Relaxed point defects in MnNi31O32 (Pmmm)

Each is one defect in a periodic cell, named by the atoms that it adds and removes. Nearby atoms may have rearranged, and its site needn't be the most stable one. Unless it was free, the lattice is the bulk crystal's, which may come from another functional.

One Ni vacancy (Mn3Ni92O96, net moment 9 μB), relaxed in r2SCAN+U:
191
Lattice="8.8992 0 0 17.7984 11.8407 -0.0095 17.7984 -0.0134 16.7617" pbc="T T T"
Mn 2.979 0.012 0.001
Mn 5.919 0.008 0.001
Mn 8.896 0.099 -0.002
O 10.587 1.349 0.005
O 7.202 1.352 0.004
O 4.424 1.456 0.005
Ni 5.967 3.013 0.002
Ni 11.825 3.013 0.002
O 13.348 4.44 -0.002
O 7.329 4.519 -0.003
O 10.468 4.522 -0.003
Ni 11.872 5.929 -0.004
Ni 14.826 5.928 -0.004
O 13.35 7.435 -0.007
O 16.327 7.41 -0.006
O 19.274 7.415 -0.006
Ni 10.348 4.407 2.046
Ni 16.349 4.407 2.046
O 2.976 -0.001 2.126
O 5.924 -0.001 2.092
O 8.9 0.005 2.144
Ni 7.438 1.53 2.114
Ni 10.362 1.527 2.116
Ni 13.345 1.51 2.131
O 11.87 2.958 2.099
O 14.825 2.956 2.095
Ni 13.348 4.452 2.094
O 11.869 5.928 2.103
O 14.83 5.928 2.103
O 17.799 5.921 2.09
Ni 13.35 7.392 2.098
Ni 16.32 7.383 2.087
Ni 19.28 7.383 2.087
O 17.802 8.888 2.082
O 20.771 8.892 2.08
O 23.728 8.892 2.079
Ni 19.282 10.356 2.114
Ni 22.247 10.351 2.14
Ni 25.221 10.352 2.109
O 8.899 2.942 2.214
Ni 5.936 0.003 4.211
Ni 8.9 0.005 4.21
Ni 11.863 0.003 4.215
O 7.401 1.471 4.206
O 10.395 1.473 4.209
O 13.352 1.481 4.2
Ni 11.861 2.97 4.197
Ni 14.837 2.97 4.195
Ni 17.799 2.967 4.212
O 13.349 4.438 4.19
O 16.307 4.447 4.192
O 19.29 4.447 4.193
Ni 14.836 5.914 4.183
Ni 17.799 5.908 4.179
Ni 20.762 5.914 4.183
O 16.318 7.402 4.181
O 19.28 7.402 4.182
O 22.249 7.404 4.189
Ni 17.799 8.873 4.189
Ni 20.763 8.87 4.193
Ni 23.735 8.87 4.192
O 22.251 10.354 4.194
O 25.211 10.355 4.185
O 28.183 10.352 4.189
Ni 10.384 1.479 6.293
Ni 13.35 1.48 6.292
Ni 16.315 1.479 6.293
O 11.868 2.957 6.289
O 14.831 2.957 6.289
O 17.798 2.957 6.299
Ni 16.315 4.439 6.283
Ni 19.282 4.439 6.283
Ni 22.249 4.439 6.284
O 17.799 5.918 6.281
O 20.766 5.918 6.283
O 23.731 5.918 6.283
Ni 19.281 7.392 6.279
Ni 22.249 7.393 6.281
Ni 25.216 7.392 6.279
O 20.765 8.875 6.281
O 23.733 8.875 6.281
O 26.698 8.875 6.28
Ni 25.215 10.354 6.282
Ni 28.181 10.354 6.283
Ni 31.148 10.353 6.286
O 26.698 11.834 6.285
O 29.667 11.833 6.285
O 32.629 11.833 6.283
Ni 8.9 -0.007 8.38
Ni 11.867 -0.007 8.381
Ni 14.832 -0.008 8.381
O 13.35 1.473 8.38
O 16.313 1.472 8.38
O 19.284 1.472 8.38
Ni 14.833 2.957 8.379
Ni 17.799 2.956 8.379
Ni 20.765 2.956 8.379
O 16.314 4.436 8.378
O 19.284 4.436 8.378
O 22.249 4.435 8.378
Ni 17.799 5.912 8.376
Ni 20.765 5.913 8.376
Ni 23.732 5.913 8.376
O 22.249 7.394 8.375
O 25.216 7.393 8.375
O 28.181 7.393 8.375
Ni 23.733 8.869 8.373
Ni 26.698 8.87 8.373
Ni 29.664 8.869 8.373
O 25.215 10.351 8.372
O 28.181 10.351 8.372
O 31.148 10.35 8.372
Ni 13.35 1.474 10.469
Ni 16.315 1.473 10.468
Ni 19.283 1.473 10.467
O 17.798 2.951 10.46
O 20.767 2.951 10.47
O 23.73 2.951 10.47
Ni 19.283 4.433 10.473
Ni 22.249 4.433 10.472
Ni 25.214 4.433 10.473
O 20.766 5.912 10.47
O 23.731 5.912 10.47
O 26.698 5.912 10.472
Ni 22.249 7.386 10.468
Ni 25.216 7.386 10.469
Ni 28.18 7.386 10.469
O 26.698 8.869 10.466
O 29.664 8.869 10.465
O 32.632 8.868 10.466
Ni 28.181 10.348 10.46
Ni 31.148 10.347 10.458
Ni 34.115 10.348 10.461
O 29.667 11.828 10.457
O 32.629 11.828 10.46
O 35.597 11.829 10.457
Ni 20.763 -0.009 12.547
Ni 17.799 2.955 12.546
O 31.151 10.344 12.548
Ni 14.835 -0.01 12.551
Ni 17.799 -0.007 12.55
O 16.3 1.459 12.556
O 19.295 1.461 12.552
O 22.251 1.469 12.564
Ni 20.761 2.958 12.563
Ni 23.736 2.958 12.564
O 22.248 4.426 12.567
O 25.207 4.434 12.565
O 28.189 4.434 12.564
Ni 23.736 5.902 12.57
Ni 26.698 5.896 12.573
Ni 29.661 5.902 12.57
O 25.218 7.39 12.568
O 28.179 7.39 12.567
O 31.148 7.392 12.561
Ni 26.698 8.861 12.556
Ni 29.663 8.859 12.552
Ni 32.634 8.858 12.553
O 34.11 10.343 12.556
O 37.082 10.341 12.552
O 26.698 2.923 14.544
Ni 19.262 1.511 14.644
Ni 22.244 1.49 14.634
Ni 25.236 1.514 14.647
Ni 31.148 7.375 14.649
Ni 31.147 10.331 14.603
Ni 34.121 10.335 14.631
Ni 37.079 10.338 14.626
O 35.598 11.825 14.607
O 38.57 11.822 14.628
O 20.769 2.941 14.661
O 23.724 2.939 14.665
Ni 25.249 4.393 14.71
Ni 28.146 4.394 14.709
Ni 31.147 4.435 14.665
O 26.698 5.906 14.662
O 29.667 5.912 14.651
O 32.629 5.912 14.651
Ni 28.179 7.368 14.66
Ni 34.118 7.368 14.66
O 29.67 8.875 14.663
O 32.627 8.875 14.665
O 35.6 8.871 14.663
O 41.524 11.821 14.662
O 34.073 10.323 16.749
O 37.155 10.348 16.749
O 40.049 10.504 16.747
Ni 26.698 5.823 16.754
Ni 32.649 8.824 16.751
Ni 35.599 8.843 16.752
Ni 38.551 8.825 16.751
